Relaxed structures: Pa-3 SrN2O6(100) on Pnma CaTiO3(010)

1 cell of SrN2O6(100) on 2 of CaTiO3(010), with [010] along [101]; the film is strained by +0.2% and −1.3% in the plane and +1.6% along its normal. The learned potential PET-MAD placed the film on the substrate, for up to three pairs of terminations. DFT then relaxed up to 6 Å on each side of the interface, with the rest of the substrate held and the rest of the film rigid, and the same atoms of each slab alone.

The interface (Ca20N20O120Sr10Ti20), relaxed in r2SCAN+rVV10:
190
Lattice="5.3625 5.4441 0 -5.3625 5.4441 0 0 0 51.84" pbc="T T F"
O -1.165 3.883 6.645
O -1.513 6.605 6.649
O 3.849 6.605 6.649
O -1.165 9.327 6.645
Ti -2.58 2.813 7.004
Ti -0.1 5.534 7.004
Ti 5.262 5.534 7.004
Ti -2.58 8.257 7.004
O 1.205 1.425 7.17
O -3.884 4.148 7.171
O 1.479 4.148 7.171
O 1.205 6.869 7.17
Ca 0.092 2.899 8.673
Ca -2.771 5.622 8.673
Ca 2.592 5.622 8.673
Ca 0.092 8.343 8.673
O -2.247 2.633 8.81
O -0.431 5.353 8.809
O 4.931 5.353 8.809
O -2.247 8.077 8.81
O 1.131 1.59 10.385
O -3.81 4.312 10.387
O 1.552 4.312 10.387
O 1.131 7.034 10.385
Ti 0.013 5.375 10.726
Ti -2.694 8.098 10.725
Ti 2.668 8.098 10.725
Ti 0.013 10.819 10.726
O -1.13 3.894 11.029
O -1.549 6.616 11.029
O 3.813 6.616 11.029
O -1.13 9.338 11.029
Ca -0.044 2.497 12.595
O 2.273 2.821 12.595
Ca -2.637 5.219 12.595
Ca 2.725 5.219 12.595
O -4.954 5.543 12.595
O 0.408 5.543 12.595
Ca -0.044 7.941 12.595
O 2.273 8.265 12.595
O -1.122 3.865 14.196
O -1.559 6.587 14.196
O 3.803 6.587 14.196
O -1.122 9.309 14.196
Ti 0 0 14.5
Ti -2.681 2.722 14.5
Ti 2.681 2.722 14.5
Ti 0 5.444 14.5
O 1.122 1.579 14.805
O -3.803 4.302 14.805
O 1.559 4.302 14.805
O 1.122 7.024 14.805
O -2.273 2.623 16.405
Ca 0.044 2.947 16.405
O -0.408 5.345 16.405
O 4.954 5.345 16.405
Ca -2.725 5.669 16.405
Ca 2.637 5.669 16.405
O -2.273 8.067 16.405
Ca 0.044 8.391 16.405
O 1.122 1.579 18.006
O -3.803 4.302 18.006
O 1.559 4.302 18.006
O 1.122 7.024 18.006
Ti 0 0 18.31
Ti -2.681 2.722 18.31
Ti 2.681 2.722 18.31
Ti 0 5.444 18.31
O -1.122 3.865 18.614
O -1.559 6.587 18.614
O 3.803 6.587 18.614
O -1.122 9.309 18.614
Ca 2.692 5.209 20.15
Ca -0.03 2.501 20.18
O 2.276 2.829 20.201
Ca -2.647 5.221 20.15
O -4.967 5.516 20.226
O 0.405 5.571 20.224
Ca -0.044 7.958 20.198
O 2.265 8.274 20.184
O -1.12 3.889 21.782
O -1.603 6.547 21.784
O 3.764 6.524 21.755
O -1.139 9.292 21.906
Ti -0.033 0.057 22.137
Ti -2.66 2.796 22.125
Ti 2.675 2.753 22.179
Ti -0.044 5.522 22.162
O 1.052 1.586 22.381
O -3.849 4.285 22.422
O 1.082 7.048 22.447
O 1.521 4.303 22.453
Ca 2.7 5.782 23.72
O -2.124 2.581 23.845
Ca -2.723 5.656 23.788
Ca 0.035 3.051 23.859
Ca -0.108 8.429 23.9
O -2.332 7.886 23.957
O -0.465 5.397 24.112
O 4.974 5.396 24.158
O 2.612 4.446 25.702
O 1.509 7.585 25.698
O -3.208 4.198 25.894
N 2.372 8.405 26.05
O 0.627 3.705 26.197
N 1.566 4.518 26.385
O -1.927 2.604 26.584
Sr 4.598 5.693 26.7
O -3.61 6.543 26.811
Sr -1.088 5.613 26.889
O -0.756 8.446 26.951
O 1.446 5.424 27.219
N -3.702 6.979 27.989
N -0.069 8.43 28.006
O 0.534 1.761 28.484
O 0.37 9.505 28.477
O 0.169 7.352 28.579
O -2.667 7.16 28.653
O -2.282 4.284 29.034
O -0.121 4.414 29.062
O 3.128 6.683 29.083
O 3.014 4.525 29.217
N -1.184 4.011 29.574
N 2.676 5.66 29.623
O -1.15 3.332 30.624
O 1.861 5.754 30.582
Sr 1.539 2.963 30.78
Sr 1.543 8.406 30.782
O -4.12 5.707 30.942
O -1.242 8.032 30.954
N -4.818 5.676 31.995
N -1.11 7.34 31.993
O 0.109 1.301 32.491
O -2.122 6.837 32.547
O 0.028 7.161 32.495
O 0.293 10.026 32.548
O 0.564 4.118 32.913
O 2.974 7.304 32.917
O -2.561 4.02 32.971
O 2.715 4.453 32.966
N -2.13 2.952 33.475
N 1.575 4.625 33.465
O -1.435 2.985 34.531
O 1.435 5.314 34.506
Sr -1.144 5.69 34.683
Sr 4.223 5.688 34.686
O -0.836 8.386 34.845
O -3.726 6.068 34.858
N -3.852 6.76 35.897
N -0.141 8.428 35.901
O 0.372 1.497 36.397
O 0.287 7.354 36.395
O -2.838 7.261 36.45
O 0.114 9.523 36.454
O -0.164 4.533 36.816
O 2.794 6.785 36.831
O -2.311 4.209 36.873
O 2.969 4.616 36.872
N -1.173 4.03 37.374
N 2.537 5.683 37.372
O -1.04 3.34 38.415
O 1.846 5.666 38.429
Sr 1.539 2.963 38.587
Sr 1.543 8.406 38.589
O -4.12 5.707 38.749
O -1.242 8.032 38.761
N -4.842 5.706 39.769
N -1.176 7.354 39.81
O 0.173 1.346 40.289
O -0.067 7.042 40.285
O 0.144 10.069 40.272
O -2.225 6.994 40.38
O -2.44 4.049 40.785
O 0.471 4.235 40.823
O 2.627 4.336 40.793
O 2.799 7.336 40.788
N -2.221 2.956 41.351
N 1.543 4.577 41.363
Sr 4.271 5.633 42.442
O -1.637 2.92 42.459
O 1.526 5.175 42.467
Sr -1.171 5.74 42.462
O -3.828 5.708 42.716
O -1.071 8.408 42.689
N -3.84 6.413 43.789
N -0.408 8.395 43.787
O 0.452 1.464 44.162
O 0.088 7.327 44.166
O -2.774 6.574 44.393
O -0.285 9.458 44.409
